Relaxed structures: SrHfO3/Ba0.5Pb0.5Hf0.75Ti0.25O3 on YInO3(001)

Each layer is strained to the substrate's lattice, and an alloy is one ordered cell. In a superlattice, the layers' middles were held while the interfaces relaxed.

Bulk SrHfO3, strained in its (001) plane, started from a⁻a⁻c⁻ tilts (SrHfO3), relaxed in r2SCAN:
{"group": "C2/c", "cell": {"a": 10.071, "b": 5.676, "c": 5.676, "beta": 124.15}, "sites": [["Hf", "4c", 0.25, 0.25, 0], ["O", "4e", 0, 0.2749, 0.75], ["O", "8f", 0.2394, 0.0567, 0.6828], ["Sr", "4e", 0, 0.2548, 0.25]]}

Bulk Ba0.5Pb0.5Hf0.75Ti0.25O3, strained in its (001) plane, started from a⁻a⁻c⁻ tilts (Ba0.5Pb0.5Hf0.75Ti0.25O3), relaxed in r2SCAN:
{"group": "P-1", "cell": {"a": 5.676, "b": 5.676, "c": 8.369, "alpha": 90.07, "beta": 90.12, "gamma": 90.0}, "sites": [["Ba", "2i", 0.0029, 0.4958, 0.7418], ["Hf", "1a", 0, 0, 0], ["Hf", "1b", 0, 0, 0.5], ["Hf", "1e", 0.5, 0.5, 0], ["O", "2i", 0.0171, 0.0097, 0.251], ["O", "2i", 0.2016, 0.7013, 0.0005], ["O", "2i", 0.2497, 0.2652, 0.5074], ["O", "2i", 0.2646, 0.7497, 0.4988], ["O", "2i", 0.3011, 0.1992, 0.9905], ["O", "2i", 0.4933, 0.4765, 0.2558], ["Pb", "2i", 0.4883, 0.0235, 0.2546], ["Ti", "1h", 0.5, 0.5, 0.5]]}

A superlattice of the two layers (5 Ba, 21 Hf, 72 O, 6 Pb, 13 Sr and 3 Ti atoms), relaxed in r2SCAN:
120
Lattice="5.676 0 0 0 5.676 0 -0.0274 -0.0489 49.9085" pbc="T T T"
Hf 2.827 2.848 0.001
O 3.977 1.138 0.058
O 4.551 3.952 0.169
Ba 2.816 0.001 2.143
O 0.075 5.608 2.101
O 2.85 2.826 2.162
Pb 5.445 2.953 2.196
O 4.253 4.19 4.099
Hf 5.665 0.03 4.179
O 1.521 1.407 4.244
O 4.244 1.454 4.161
Ti 2.766 2.839 4.171
O 1.481 4.196 4.218
Ba 2.807 0.011 6.212
O 2.999 2.869 6.23
Pb 5.48 2.933 6.24
O 5.611 5.535 6.264
O 1.121 1.691 8.289
O 3.971 1.127 8.372
Hf 2.828 2.82 8.368
O 4.535 3.949 8.448
O 1.685 4.514 8.365
Hf 5.666 5.658 8.368
O 0.042 0.075 10.469
Pb 0.121 2.749 10.499
O 2.692 2.777 10.509
Ba 2.849 5.637 10.529
O 4.24 1.475 12.543
O 4.156 4.232 12.49
O 1.49 1.391 12.615
Ti 2.823 2.811 12.553
O 1.406 4.147 12.562
Hf 5.661 5.649 12.553
Ba 2.797 -0.015 14.576
O 2.954 2.845 14.596
Pb 5.525 2.873 14.606
O 5.604 5.547 14.636
O 1.093 1.686 16.655
Hf 2.815 2.803 16.749
O 1.674 4.503 16.724
Hf 5.656 5.634 16.741
O 3.957 1.111 16.757
O 4.513 3.942 16.835
Pb 0.152 2.676 18.847
O 0.07 0.086 18.852
O 2.607 2.759 18.881
Ba 2.844 5.609 18.914
O 4.207 1.451 20.853
O 4.117 4.241 20.871
Hf 5.662 5.59 20.946
Ti 2.875 2.78 20.988
O 1.452 1.389 21.1
O 1.423 4.172 21.064
Pb 0.041 2.666 22.913
O 2.987 2.757 22.941
Sr 2.841 5.64 22.913
O 5.422 0.045 22.996
O 1.093 1.68 24.887
O 1.716 4.532 24.862
Hf 2.813 2.782 25.055
Hf -0.006 5.596 25.075
O 3.965 1.109 25.265
O 4.484 3.962 25.312
O 0.293 0.029 27.138
Sr 5.637 2.638 27.132
O 2.501 2.855 27.128
Sr 2.838 5.485 27.121
O 3.973 1.109 28.958
O 4.494 3.947 28.956
Hf 2.817 2.789 29.208
Hf 5.649 5.627 29.214
O 1.137 1.628 29.463
O 1.652 4.465 29.459
Sr 2.791 0.097 31.28
O 3.148 2.715 31.282
Sr -0.006 2.934 31.281
O 5.314 5.552 31.284
O 1.138 1.624 33.095
O 1.645 4.462 33.095
Hf 2.811 2.789 33.357
Hf 5.649 5.627 33.357
O 3.976 1.116 33.62
O 4.483 3.954 33.62
O 0.315 0.027 35.426
Sr 5.629 2.641 35.426
O 2.468 2.865 35.426
Sr 2.831 5.479 35.426
O 3.976 1.116 37.232
O 4.483 3.954 37.232
Hf 2.811 2.789 37.495
Hf 5.649 5.627 37.495
O 1.138 1.624 37.758
O 1.645 4.462 37.758
Sr 2.791 0.1 39.564
O 3.153 2.713 39.564
Sr -0.007 2.938 39.564
O 5.306 5.551 39.564
O 1.135 1.624 41.367
O 1.645 4.462 41.375
Hf 2.811 2.788 41.631
Hf 5.645 5.628 41.629
O 3.97 1.111 41.887
O 4.484 3.951 41.893
O 0.299 0.036 43.697
Sr 5.629 2.642 43.702
O 2.476 2.849 43.699
Sr 2.826 5.481 43.705
O 3.963 1.105 45.547
O 4.488 3.941 45.517
Hf 2.799 2.788 45.769
Hf 5.65 5.619 45.762
O 1.12 1.633 46.027
O 1.661 4.48 45.976
Sr 2.789 0.08 47.834
O 3.086 2.767 47.844
O 5.361 5.519 47.832
Sr 5.64 2.908 47.86
O 1.166 1.589 49.701
O 1.647 4.459 49.716
Hf 5.628 -0.029 49.891
